Relaxed structures: amorphous Al63Si21Y11Hf5 oxynitride with 30% N

A learned potential made each cell by melting and quenching, and DFT then relaxed it at 0 K.

A cell of the glass, with its volume free (Al27Hf2N18O43Si9Y5), relaxed in r2SCAN+rVV10:
104
Lattice="10.6939 0 0 0 10.6939 0 0 0 10.6939" pbc="T T T"
Al 0.742 4.193 0.163
O 8.659 1.86 0.421
Al 9.265 6.127 0.358
Al 5.124 7.705 0.419
Al 7.344 0.6 0.488
N 4.958 9.539 0.46
O 6.913 4.141 0.627
Al 10.248 1.25 0.734
N 1.088 2.272 0.7
N 2.257 5.389 0.961
Al 4.663 2.232 1.141
N 9.797 4.4 1.053
N 2.249 10.195 1.093
O 6.218 1.592 1.237
Al 8.297 3.34 1.32
O 8.294 10.008 1.279
O 8.047 6.694 1.618
Si 3.873 10.051 1.62
O 4.557 3.864 1.783
O 4.632 6.69 1.836
O 10.376 6.84 1.781
Si 3.712 5.245 1.915
Al 1.245 6.267 2.257
O 3.924 0.998 2.394
Hf 1.552 0.987 2.601
N 10.191 0.953 2.574
Si 9.007 7.435 2.753
Al 9.647 4.838 2.853
Al 8.969 10.151 2.918
O 2.025 7.6 3.042
O 4.196 9.186 3.025
N 8.322 3.539 3.185
O 10.105 8.778 3.169
O 7.805 8.575 3.311
O 0.702 5.017 3.497
N 3.537 5.424 3.627
Al 3.8 7.334 3.569
Al 9.143 2 3.742
Y 6.138 4.466 3.699
O 8.134 0.576 4.033
N 2.247 2.497 3.981
O 9.163 6.259 3.953
Al 1.026 8.727 3.97
O 1.663 10.316 3.995
Al 3.951 1.78 4.139
Al 2.239 4.349 4.3
O 5.349 2.673 4.499
N 6.102 7.103 4.737
Si 7.109 8.458 4.809
Al 4.326 9.641 4.766
O 6.071 9.811 5.03
O 10.104 2.429 5.192
O 3.481 8.167 5.167
O 3.859 0.517 5.39
Al 1.16 2.447 5.5
Al 7.537 0.125 5.633
O 0.621 8.001 5.552
Y 10.529 5.739 5.709
O 5.906 4.756 5.877
N 8.265 9.093 5.914
N 1.506 4.224 6.034
Si 5.907 6.338 6.208
Al 9.88 8.618 6.598
O 1.41 1.162 6.659
N 7.655 1.6 6.666
Al 9.167 2.708 6.707
O 8.993 4.482 6.81
Y 5.792 2.936 7.13
O 4.637 6.748 7.194
Y 2.62 7.782 7.157
Hf 3.411 0.756 7.423
O 3.547 2.875 7.394
O 7.013 6.554 7.401
N 9.941 7.011 7.523
O 10.646 9.848 7.605
Al 2.327 4.153 7.703
O 3.739 9.505 7.73
Si 0.414 0.682 7.921
Al 8.552 5.878 7.852
O 5.254 0.941 8.051
N 9.916 1.81 8.172
O 2.341 5.833 8.255
Al 8.144 1.311 8.492
Al 5.381 6.443 8.801
O 7.313 2.851 8.954
O 5.703 4.721 8.951
Y 5.665 9.669 8.988
N 1.782 0.564 9.118
Al 10.684 7.373 9.139
O 1.673 3.457 9.272
O 8.283 5.332 9.52
N 7.701 10.543 9.499
N 1.56 8.257 9.583
Si 7.042 4.239 9.74
O 6.295 7.619 9.761
O 0.354 5.838 9.985
Al 2.281 6.456 9.982
O 4.027 6.816 9.967
Si 2.115 2.04 10.068
O 9.32 7.801 10.162
Si 1.489 9.825 10.292
O 3.686 2.044 10.423
Al 8.916 9.456 10.389
O 10.538 10.318 10.571

A cell of the glass, with its volume free (Al26Hf2N18O40Si9Y4), relaxed in r2SCAN+rVV10:
99
Lattice="10.564 0 0 0 10.564 0 0 0 10.564" pbc="T T T"
O 2.823 0.019 0.043
Si 4.43 0.221 0.238
O 4.594 1.852 0.161
O 9.469 2.424 0.414
O 9.323 5.366 0.475
N 5.003 5.046 0.552
Al 2.396 7.731 0.786
O 0.184 10.03 0.845
O 6.831 1.852 0.922
O 4.298 8.041 1.03
Al 2.23 2.929 1.215
Al 9.765 3.94 1.341
O 0.837 6.949 1.314
Si 1.734 10.52 1.262
Y 6.874 9.002 1.361
Al 9.488 6.904 1.496
O 7.562 6.904 1.569
Al 8.344 1.805 1.715
O 0.931 4.061 1.652
O 4.828 0.129 1.867
Al 5.269 2.002 1.934
Si 4.238 4.901 2.028
O 8.417 0.09 2.116
N 1.531 1.404 2.098
O 2.186 9.165 2.062
N 3.73 3.28 2.252
Al 1.238 5.645 2.402
Al 9.921 9.828 2.51
O 8.693 3.288 2.602
N 2.992 5.916 2.721
O 9.415 8.197 2.792
Al 6.743 6.56 3.047
O 5.403 5.433 3.21
O 10.185 5.739 3.194
O 6.145 8.216 3.303
Y 4.035 9.109 3.374
N 5.619 2.333 3.678
Si 1.108 1.412 3.801
N 0.119 10.516 4.04
Al 3.847 2.861 4.092
Al 9.483 7.059 4.185
Al 3.977 5.878 4.297
O 7.889 6.218 4.337
O 10.46 2.388 4.512
O 2.548 1.676 4.567
Y 8.547 4.033 4.729
Si 6.058 1.26 4.884
N 5.236 10.335 4.878
Al 9.421 0.991 5.033
O 7.745 1.413 4.981
O 4.051 7.471 4.969
N 3.816 4.351 5.282
N 10.046 7.871 5.646
Y 6.273 8.453 5.721
Al 0.425 9.423 5.661
N 2.226 9.463 5.845
O 5.214 1.947 6.184
O 9.821 5.04 6.268
Al 5.248 3.721 6.379
O 7.021 3.908 6.398
O 9.712 0.118 6.512
Hf 3.73 0.227 6.477
Al 3.239 8.043 6.476
O 5.815 6.526 6.77
Al 2.831 4.731 6.857
Al 9.665 6.788 7.029
O 2.609 6.535 7.23
N 4.474 9.076 7.342
N 1.454 3.726 7.441
N 7.293 9.448 7.447
Si 10.532 4.433 7.676
O 4.23 4.159 7.806
Si 8.77 10.107 7.837
O 3.254 1.384 7.997
Al 7.514 3.71 8.103
N 8.219 6.54 8.106
Si 6.589 6.359 8.156
O 9.963 9.08 8.304
N 9.312 3.412 8.412
N 0.174 6.024 8.485
Al 5.835 9.121 8.512
Al 2.006 2.405 8.601
O 6.389 2.503 8.833
Al 1.798 6.789 8.839
O 6.422 4.901 8.9
N 8.571 0.719 9.127
O 0.634 1.515 9.217
Si 9.68 1.998 9.349
O 5.853 7.408 9.292
Al 9.247 6.344 9.561
Hf 4.757 3.612 9.651
Al 6.871 1.121 9.772
O 1.549 8.33 9.762
Al 10.513 9.006 9.925
N 5.796 10.165 10.014
O 2.649 3.253 10.075
O 3 6.436 10.06
Al 4.693 6.721 10.474
O 9.284 7.894 10.547

A cell of the glass, with its volume free (Al26Hf2N17O41Si8Y5), relaxed in r2SCAN+rVV10:
99
Lattice="10.4993 0 0 0 10.4993 0 0 0 10.4993" pbc="T T T"
O 7.901 8.966 0.129
O 5.678 10.156 0.209
Al 0.406 3.585 0.286
O 8.263 6.13 0.306
Al 7.124 7.444 0.263
O 5.185 3.156 0.627
Al 0.15 8.821 0.838
Al 1.97 5.875 0.907
O 0.733 10.495 0.854
O 1.575 7.79 1.065
Al 4.879 8.773 1.057
N 8.059 0.937 1.295
Si 8.66 2.573 1.264
O 1.824 4.125 1.399
O 5.866 7.435 1.426
O 7.698 3.788 1.746
N 10.205 2.788 1.966
Si 4.829 2.497 2.08
O 3.274 2.08 2.243
O 9.675 8.924 2.31
Al 2.489 8.07 2.544
O 3.911 9.169 2.514
O 5.539 1.054 2.56
N 2.754 6.251 2.707
Y 10.252 0.635 2.751
Al 7.197 0.661 2.898
Al 0.96 3.809 2.93
O 5.201 3.543 3.252
O 6.655 9.558 3.486
O 1.769 0.294 3.694
Y 8.43 5.077 3.673
N 0.21 5.313 3.66
Al 2.857 1.629 3.845
Al 4.904 10.069 3.765
Y 4.485 5.375 3.851
Al 9.93 8.334 3.931
O 8.206 1.53 4.008
Si 1.539 6.302 3.972
O 6.449 6.258 4.002
N 1.261 8.026 3.983
O 1.868 3.032 4.39
O 10.118 10.007 4.744
O 4.213 0.896 4.754
Hf 6.879 7.98 4.776
N 8.798 7.356 4.91
Al 1.461 9.578 4.93
O 4.855 8.718 5.144
O 2.459 5.987 5.285
O 8.287 3.899 5.492
Al 7.649 2.099 5.617
O 6.645 0.495 6.006
O 4.524 4.743 6.022
O 6.029 2.751 6.335
N 2.607 9.51 6.306
Al 9.882 0.171 6.427
Al 4.902 1.236 6.421
O 0.921 1.07 6.52
Hf 1.71 3.124 6.514
Si 4.129 8.872 6.649
Al 3.292 5.798 6.782
Al 8.991 7.65 6.808
O 8.869 1.553 6.859
Si 5.716 4.204 7.025
O 6.633 5.609 6.965
N 7.091 8.211 7.007
Al 8.866 4.552 7.086
N 3.237 1.813 7.19
N 9.985 9.089 7.205
Si 2.256 0.385 7.309
O 10.481 3.815 7.308
N 4.355 7.271 7.468
Al 6.792 10.054 7.524
Si 6.12 6.998 7.724
N 4.894 10.067 7.673
N 2.405 4.589 7.757
N 9.482 6.167 7.828
O 7.752 3.673 8.185
Al 0.815 5.39 8.248
O 1.761 7.176 8.289
Al 0.743 8.68 8.419
O 5.199 4.082 8.548
Al 8.433 2.073 8.554
N 1.848 10.145 8.77
N 7.471 0.588 8.939
Al 3.322 7.189 9.198
O 6.294 6.759 9.312
Al 4.238 10.264 9.432
Y 3.369 3.421 9.639
Al 9.609 6.448 9.72
O 1.255 2.445 9.765
O 10.217 8.123 9.812
O 9.008 2.843 10.149
N 0.483 5.315 10.115
O 3.865 8.611 10.101
Al 1.75 0.812 10.166
O 3.498 1.147 10.174
Y 6.796 4.423 10.168
O 3.351 5.811 10.26
Si 7.336 10.47 10.497

A cell of the glass, with its volume free (Al25Hf2N17O40Si9Y4), relaxed in r2SCAN+rVV10:
97
Lattice="10.5399 0 0 0 10.5399 0 0 0 10.5399" pbc="T T T"
Al 5.96 7.905 0.073
N 10.273 8.317 0.105
O 6.018 1.521 0.212
O 3.709 3.556 0.345
O 7.377 8.82 0.366
O 3.817 0.093 0.666
O 0.23 5.697 0.83
Si 3.258 9.134 0.871
Al 4.497 6.093 1.084
O 8.091 4.92 1.226
O 10.489 2.14 1.272
N 4.506 8.027 1.292
Al 0.108 8.744 1.824
Al 6.419 1.355 2.014
O 1.958 9.099 2
Al 7.803 9.05 2.077
Hf 3.88 3.34 2.27
Al 9.447 1.328 2.351
Si 0.218 5.708 2.434
N 7.923 2.369 2.509
Si 8.286 4.016 2.497
N 9.399 9.965 2.529
O 6.558 10.222 2.574
N 4.358 5.254 2.673
O 7.202 7.549 2.884
O 1.659 5.176 2.999
N 10.447 7.268 3.007
O 9.812 4.46 3.069
N 5.319 2.208 3.248
O 2.711 2.334 3.551
O 7.192 4.658 3.568
Y 5.245 8.715 3.591
Al 3.123 5.887 3.849
Al 2.337 9.12 3.824
O 10.163 1.485 4.018
O 3.623 10.266 3.996
O 3.216 7.622 4.059
Al 6.617 3.066 4.31
Al 7.157 6.358 4.253
Y 1.146 3.433 4.377
Al 9.788 10.159 4.363
Al 4.155 1.345 4.513
Si 10.397 7.715 4.653
N 0.806 9.19 4.82
O 8.906 8.515 4.953
O 6.23 7.636 5.254
N 2.837 4.936 5.405
O 7.947 2.611 5.455
O 5.512 0.633 5.624
Al 9.478 1.883 5.636
O 5.668 3.855 5.617
O 7.978 5.794 5.712
N 0.227 6.571 5.802
O 9.672 0.226 6.102
O 3.508 2.22 6.094
Al 7.569 8.306 6.211
O 0.27 2.782 6.309
Al 4.082 3.937 6.295
Al 0.646 9.91 6.618
Al 9.28 6.214 6.833
Hf 1.855 5.994 6.864
Si 6.047 0.423 7.142
O 7.145 9.755 7.133
O 2.255 10.341 7.087
Y 7.298 3.941 7.158
Al 3.315 1.096 7.441
O 8.436 7.585 7.533
O 9.499 4.662 7.575
N 3.276 7.187 7.778
O 6.729 1.713 7.898
Al 0.285 3.587 7.899
O 1.966 4.242 7.992
O 4.542 4.588 8.021
O 0.038 9.289 8.1
N 4.708 0.03 8.203
Al 3.923 8.896 8.313
Al 4.809 6.226 8.816
O 3.424 2.079 8.9
N 0.835 6.54 8.886
O 5.37 7.997 8.926
Y 8.534 9.332 9.067
Al 3.258 3.81 9.208
O 0.288 2.678 9.288
Si 2.359 7.064 9.288
N 7.368 3.828 9.364
Al 7.39 2.046 9.615
Al 0.884 9.356 9.612
O 8.684 6.274 9.79
N 2.627 8.683 9.835
N 8.79 0.918 9.934
Al 4.507 1.031 9.907
O 3.362 5.995 10.098
Si 10.226 6.672 10.15
O 0.959 0.371 10.266
Si 10.35 1.528 10.294
Si 7.505 5.188 10.279
N 5.973 6.029 10.409

A cell of the glass, with its volume free (Al26Hf2N17O41Si8Y5), relaxed in r2SCAN+rVV10:
99
Lattice="10.5462 0 0 0 10.5462 0 0 0 10.5462" pbc="T T T"
Al 10.007 2.583 0.043
Si 4.653 0.511 0.106
N 6.166 1.263 0.142
Hf 1.53 10.501 0.077
Al 3.889 8.015 0.416
Al 3.285 3.226 0.462
O 4.917 3.959 0.518
N 3.404 1.399 0.626
Y 6.384 5.677 0.579
O 1.575 6.031 0.762
Y 8.125 0.119 0.995
O 7.471 3.671 1.109
Al 5.98 2.772 1.223
O 5.182 7.361 1.418
O 10.18 3.966 1.524
O 2.57 8.445 1.53
N 7.764 8.557 1.496
O 9.712 1.524 1.641
O 10.242 7.583 1.706
Al 1.177 4.699 1.84
O 2.622 3.702 2.047
O 1.35 0.181 2.148
Al 1.351 7.294 2.18
Al 8.621 4.243 2.312
Al 6.15 8.511 2.377
N 7.92 5.968 2.5
Al 8.797 7.648 2.673
Si 0.231 1.153 2.78
O 5.029 9.853 2.83
O 5.684 2.428 2.895
O 7.389 0.305 3.216
O 1.092 5.797 3.238
Y 2.896 9.923 3.416
O 0.974 2.408 3.456
Al 5.652 0.804 3.633
Al 2.719 2.877 3.67
Si 6.855 6.028 3.819
O 8.132 3.651 3.918
O 5.691 4.937 3.933
O 1.402 8.312 3.929
O 6.423 7.641 3.985
O 10.202 0.378 4.073
Al 6.39 3.345 4.305
N 3.538 1.362 4.437
N 9.179 8.455 4.353
Al 8.514 10.433 4.52
O 2.365 4.037 4.948
Al 1.066 5.188 4.901
Si 0.194 8.212 5.03
O 6.077 1.623 5.2
O 7.8 6.076 5.187
O 10.266 4.153 5.367
Al 7.754 7.916 5.439
O 8.652 1.382 5.634
Y 0.431 2.131 5.64
Al 8.576 4.517 5.625
O 0.303 6.657 5.732
O 7.218 9.63 5.695
N 7.073 3.623 6.236
Al 3.867 1.787 6.331
Si 7.284 1.912 6.322
O 0.412 9.057 6.42
O 4.442 0.18 6.989
Al 6.11 10.107 7.002
O 8.424 7.694 7.099
N 2.223 2.236 7.223
N 4.645 3.248 7.365
O 9.032 5.129 7.375
Al 9.923 6.683 7.359
O 3.119 8.119 7.374
O 10.487 1.151 7.499
Si 5.957 4.282 7.461
N 7.035 0.999 7.718
O 2.636 5.511 7.683
N 5.747 5.952 7.777
Al 1.429 8.558 7.831
O 5.674 8.615 7.802
Al 2.974 3.782 7.937
Al 4.021 6.642 7.899
Al 3.849 9.544 8.221
Si 1.357 1.276 8.319
Al 7.02 7.445 8.347
Y 9.078 10.321 8.291
N 2.025 10.19 8.544
O 7.101 3.775 8.803
N 0.487 7.169 8.754
Si 8.512 4.791 8.923
Al 7.092 1.981 9.244
O 7.817 8.841 9.317
O 9.705 3.976 9.548
Al 1.942 5.917 9.516
N 7.995 6.248 9.606
O 2.505 4.111 9.682
O 3.54 6.862 9.672
O 8.683 1.545 9.809
N 0.974 1.749 9.924
N 4.329 9.552 10.058
N 10.162 9.722 10.28
Hf 9.333 7.899 10.405

A cell of the glass, with its volume free (Al26Hf2N18O40Si9Y4), relaxed in r2SCAN+rVV10:
99
Lattice="10.5426 0 0 0 10.5426 0 0 0 10.5426" pbc="T T T"
Si 0.634 5.73 0.118
O 8.494 4.35 0.162
N 3.668 10.119 0.405
O 9.302 1.785 0.548
N 6.81 6.596 0.504
O 0.73 4.125 0.571
O 9.861 6.562 0.698
Al 2.902 8.249 0.764
Al 7.664 9.548 0.843
N 1.86 6.483 0.977
O 1.174 1.036 1.139
Al 4.536 3.593 1.135
Si 3.342 5.692 1.086
O 4.828 1.866 1.26
N 4.28 7.081 1.359
Al 10.075 0.797 1.731
Al 2.548 0.121 1.838
Si 5.904 7.37 1.757
O 6.102 3.86 1.893
N 6.245 9.035 1.85
O 8.984 9.955 1.94
Y 7.935 5.048 2.047
O 1.902 9.01 2.04
N 3.13 4.342 2.165
Al 1.101 4.155 2.361
Al 5.946 2.301 2.681
Y 0.51 7.422 2.749
O 6.976 0.94 2.907
N 10.259 5.151 3.159
O 6.487 6.701 3.179
Si 6.298 10.006 3.208
O 2.895 0.853 3.439
O 10.002 1.11 3.438
O 1.542 3.048 3.749
Al 3.229 3.727 3.891
Al 8.988 10.191 3.891
O 10.161 8.895 3.953
O 7.586 4.051 4.089
O 5.014 10.317 4.102
N 4.814 2.677 4.177
O 7.387 9.348 4.235
Si 4.087 1.047 4.541
Al 0.492 1.897 4.605
Hf 9.361 4.767 4.928
O 1.297 7.271 4.882
O 2.908 5.021 5.014
Al 6.603 6.845 4.983
Al 6.115 3.879 5.094
O 9.877 2.874 5.483
O 5.488 5.524 5.506
N 8.295 6.422 5.617
O 1.04 0.633 5.715
Si 1.84 6.001 5.689
Hf 0.217 9.155 5.843
N 9.023 10.32 5.87
O 5.823 8.236 5.95
Al 7.31 9.588 6.074
N 3.813 0.984 6.216
O 0.54 5.176 6.3
O 6.809 3.153 6.495
O 6.489 0.536 6.74
Al 2.277 0.299 6.889
Y 8.588 1.813 6.895
Al 4.416 5.827 6.962
O 1.993 9.091 6.986
O 2.634 6.472 7.065
Al 8.621 7.083 7.262
Si 4.995 0.668 7.442
O 4.469 4.151 7.505
N 10.197 8.117 7.628
Si 5.725 8.331 7.69
N 7.478 8.595 7.711
Al 0.596 4.513 7.959
Al 6.016 3.228 8.058
Al 1.479 7.652 8.117
N 4.744 9.701 8.222
N 9.684 3.533 8.338
N 5.151 6.878 8.267
O 1.897 3.424 8.487
Al 9.003 9.294 8.514
O 2.051 0.596 8.623
O 8.627 6.022 8.717
O 9.269 0.486 8.784
N 4.811 1.878 8.802
Al 3.59 3.461 8.833
O 7.492 2.524 8.882
O 6.657 4.651 8.898
O 0.861 5.942 9.037
Si 8.321 4.247 9.118
Al 3.125 9.812 9.215
O 2.294 8.293 9.55
Y 0.586 2.026 9.689
Al 5.638 5.882 9.709
Al 8.15 1.341 9.908
Al 8.433 6.904 10.245
O 8.602 8.674 10.163
N 4.129 4.722 10.281
Al 5.064 0.706 10.434
O 6.854 0.325 10.472
